Relaxed structures: Fm-3m Pt(111) on Fm-3m KCl(100)

15 cells of Pt(111) on 5 of KCl(100), with [31-4] along [01-3]; the film is strained by +0.3% and −3.5% in the plane and +2.3% along its normal. The learned potential PET-MAD placed the film on the substrate, for up to three pairs of terminations. DFT then relaxed up to 6 Å on each side of the interface, with the rest of the substrate held and the rest of the film rigid, and the same atoms of each slab alone.

The interface (Cl30K30Pt90), relaxed in r2SCAN+rVV10:
150
Lattice="4.4126 8.8252 0 -8.8252 4.4126 0 0 0 44.8" pbc="T T F"
Cl -0.002 0.002 7.291
K -2.207 2.208 7.317
Cl -4.415 4.414 7.291
Cl -0.002 4.414 7.291
K -6.62 6.621 7.317
K -2.207 6.621 7.317
K 2.205 6.621 7.317
Cl -4.415 8.827 7.291
Cl -0.002 8.827 7.291
K -2.207 11.033 7.317
Cl -2.204 2.209 10.409
K -8.818 4.418 10.409
K -4.405 4.418 10.409
K 0.007 4.418 10.409
Cl -6.617 6.622 10.409
Cl -2.204 6.622 10.409
Cl 2.209 6.622 10.409
K -4.405 8.83 10.409
K 0.007 8.83 10.409
Cl -2.204 11.035 10.409
Cl 0 0 13.533
K -2.206 2.206 13.533
Cl -4.413 4.413 13.533
Cl 0 4.413 13.533
K -6.619 6.619 13.533
K -2.206 6.619 13.533
K 2.206 6.619 13.533
Cl -4.413 8.825 13.533
Cl 0 8.825 13.533
K -2.206 11.031 13.533
K 0 0 16.653
Cl -2.206 2.206 16.653
K -4.413 4.413 16.653
K 0 4.413 16.653
Cl -6.619 6.619 16.653
Cl -2.206 6.619 16.653
Cl 2.206 6.619 16.653
K -4.413 8.825 16.653
K 0 8.825 16.653
Cl -2.206 11.031 16.653
Cl -4.403 4.401 19.744
K -6.618 6.599 19.742
K -2.217 6.626 19.733
K -2.197 11.024 19.731
K -2.197 2.217 19.788
Cl 0.018 4.426 19.756
K 2.203 6.611 19.777
Cl -4.438 8.844 19.766
Cl 0.035 8.81 19.778
Cl 4.382 8.803 19.769
Cl -2.175 6.59 22.756
Cl -6.629 6.653 22.779
Cl -2.235 11.043 22.754
Cl -2.17 2.173 22.933
K -8.749 4.441 22.877
K -4.423 4.418 22.872
K -0.049 4.371 22.852
K -4.358 8.764 22.89
K -0.078 8.873 22.895
Cl 2.164 6.607 23.33
Pt 1.988 6.51 25.785
Pt -1.55 2.394 25.881
Pt -7.704 6.221 25.938
Pt -4.188 2.995 25.99
Pt -6.831 3.574 25.959
Pt 0.227 4.439 26.008
Pt -2.42 5.051 25.953
Pt -5.06 5.636 25.979
Pt -0.672 7.112 25.953
Pt -3.297 7.693 25.99
Pt -5.945 8.257 25.98
Pt 3.762 8.582 26.009
Pt 1.105 9.18 26.01
Pt -1.539 9.758 25.967
Pt -4.163 10.337 25.979
Pt 0.527 6.048 28.218
Pt -5.675 9.872 28.238
Pt -0.381 1.339 28.272
Pt -3.02 1.919 28.3
Pt 1.394 3.382 28.302
Pt -1.256 3.972 28.277
Pt -3.9 4.571 28.296
Pt -6.556 5.157 28.29
Pt -2.129 6.621 28.303
Pt -4.784 7.213 28.313
Pt 2.277 8.087 28.265
Pt -0.382 8.684 28.298
Pt -3.03 9.275 28.312
Pt -1.252 11.332 28.303
Pt -3.893 11.921 28.299
Pt 1.699 4.983 30.548
Pt -0.067 2.912 30.575
Pt -2.706 3.506 30.57
Pt -5.358 4.099 30.58
Pt -8.01 4.685 30.576
Pt -0.934 5.563 30.565
Pt -3.589 6.156 30.583
Pt -6.245 6.742 30.584
Pt 3.461 7.033 30.565
Pt 0.819 7.617 30.555
Pt -1.833 8.216 30.581
Pt -4.489 8.811 30.586
Pt 2.583 9.675 30.575
Pt -0.063 10.269 30.589
Pt -2.711 10.866 30.582
Pt -1.529 2.438 32.861
Pt -4.176 3.027 32.861
Pt -6.824 3.615 32.861
Pt 0.236 4.498 32.861
Pt -2.411 5.086 32.861
Pt -5.059 5.674 32.861
Pt -7.707 6.263 32.861
Pt 2.001 6.557 32.861
Pt -0.646 7.145 32.861
Pt -3.294 7.734 32.861
Pt -5.941 8.322 32.861
Pt 3.766 8.616 32.861
Pt 1.119 9.204 32.861
Pt -1.529 9.793 32.861
Pt -4.176 10.381 32.861
Pt -0.354 1.36 35.164
Pt -3.001 1.948 35.164
Pt 1.411 3.419 35.164
Pt -1.236 4.007 35.164
Pt -3.884 4.596 35.164
Pt -6.531 5.184 35.164
Pt 0.529 6.066 35.164
Pt -2.119 6.655 35.164
Pt -4.766 7.243 35.164
Pt 2.294 8.126 35.164
Pt -0.354 8.714 35.164
Pt -3.001 9.302 35.164
Pt -5.649 9.891 35.164
Pt -1.236 11.361 35.164
Pt -3.884 11.95 35.164
Pt -0.059 2.933 37.508
Pt -2.707 3.521 37.508
Pt -5.354 4.11 37.508
Pt -8.002 4.698 37.508
Pt 1.706 4.992 37.508
Pt -0.942 5.58 37.508
Pt -3.589 6.169 37.508
Pt -6.237 6.757 37.508
Pt 3.471 7.051 37.508
Pt 0.823 7.64 37.508
Pt -1.824 8.228 37.508
Pt -4.472 8.816 37.508
Pt 2.588 9.699 37.508
Pt -0.059 10.287 37.508
Pt -2.707 10.876 37.508

The strained slab of Fm-3m Pt(111) alone (Pt90), relaxed in r2SCAN+rVV10:
90
Lattice="4.4126 8.8252 0 -8.8252 4.4126 0 0 0 25.6" pbc="T T F"
Pt -1.507 2.419 7.053
Pt -4.155 3.008 7.053
Pt -6.802 3.596 7.053
Pt 0.258 4.478 7.052
Pt -2.39 5.067 7.053
Pt -5.037 5.655 7.053
Pt -7.685 6.243 7.053
Pt 2.023 6.537 7.052
Pt -0.625 7.126 7.052
Pt -3.272 7.714 7.053
Pt -5.92 8.302 7.052
Pt 3.787 8.597 7.053
Pt 1.14 9.185 7.052
Pt -1.507 9.774 7.053
Pt -4.155 10.362 7.053
Pt -0.392 1.327 9.368
Pt -3.04 1.915 9.368
Pt 1.372 3.387 9.368
Pt -1.275 3.975 9.368
Pt -3.922 4.563 9.368
Pt -6.57 5.152 9.368
Pt 0.49 6.034 9.368
Pt -2.158 6.622 9.368
Pt -4.805 7.211 9.368
Pt 2.255 8.093 9.368
Pt -0.393 8.681 9.368
Pt -3.04 9.27 9.368
Pt -5.688 9.858 9.368
Pt -1.275 11.329 9.368
Pt -3.922 11.918 9.368
Pt -0.127 2.894 11.657
Pt -2.775 3.482 11.657
Pt -5.422 4.071 11.657
Pt -8.069 4.66 11.657
Pt 1.638 4.954 11.657
Pt -1.01 5.542 11.657
Pt -3.657 6.13 11.657
Pt -6.305 6.719 11.657
Pt 3.403 7.013 11.657
Pt 0.755 7.601 11.657
Pt -1.892 8.189 11.657
Pt -4.54 8.778 11.657
Pt 2.521 9.66 11.657
Pt -0.127 10.248 11.657
Pt -2.774 10.837 11.657
Pt -1.624 2.401 13.947
Pt -4.271 2.989 13.947
Pt -6.918 3.578 13.947
Pt 0.142 4.46 13.947
Pt -2.506 5.048 13.947
Pt -5.153 5.637 13.947
Pt -7.801 6.225 13.947
Pt 1.907 6.519 13.947
Pt -0.741 7.108 13.947
Pt -3.388 7.696 13.947
Pt -6.036 8.284 13.947
Pt 3.672 8.579 13.947
Pt 1.024 9.167 13.947
Pt -1.623 9.755 13.947
Pt -4.271 10.344 13.947
Pt -0.448 1.322 16.25
Pt -3.096 1.911 16.25
Pt 1.317 3.382 16.25
Pt -1.331 3.97 16.25
Pt -3.978 4.558 16.25
Pt -6.626 5.147 16.25
Pt 0.434 6.029 16.25
Pt -2.213 6.617 16.25
Pt -4.861 7.206 16.25
Pt 2.199 8.088 16.25
Pt -0.448 8.677 16.25
Pt -3.096 9.265 16.25
Pt -5.743 9.853 16.25
Pt -1.331 11.324 16.25
Pt -3.978 11.912 16.25
Pt -0.154 2.896 18.595
Pt -2.801 3.484 18.595
Pt -5.449 4.072 18.595
Pt -8.096 4.661 18.595
Pt 1.611 4.955 18.595
Pt -1.036 5.543 18.595
Pt -3.684 6.131 18.595
Pt -6.331 6.72 18.595
Pt 3.376 7.014 18.595
Pt 0.729 7.602 18.595
Pt -1.919 8.191 18.595
Pt -4.566 8.779 18.595
Pt 2.494 9.662 18.595
Pt -0.154 10.25 18.595
Pt -2.801 10.838 18.595
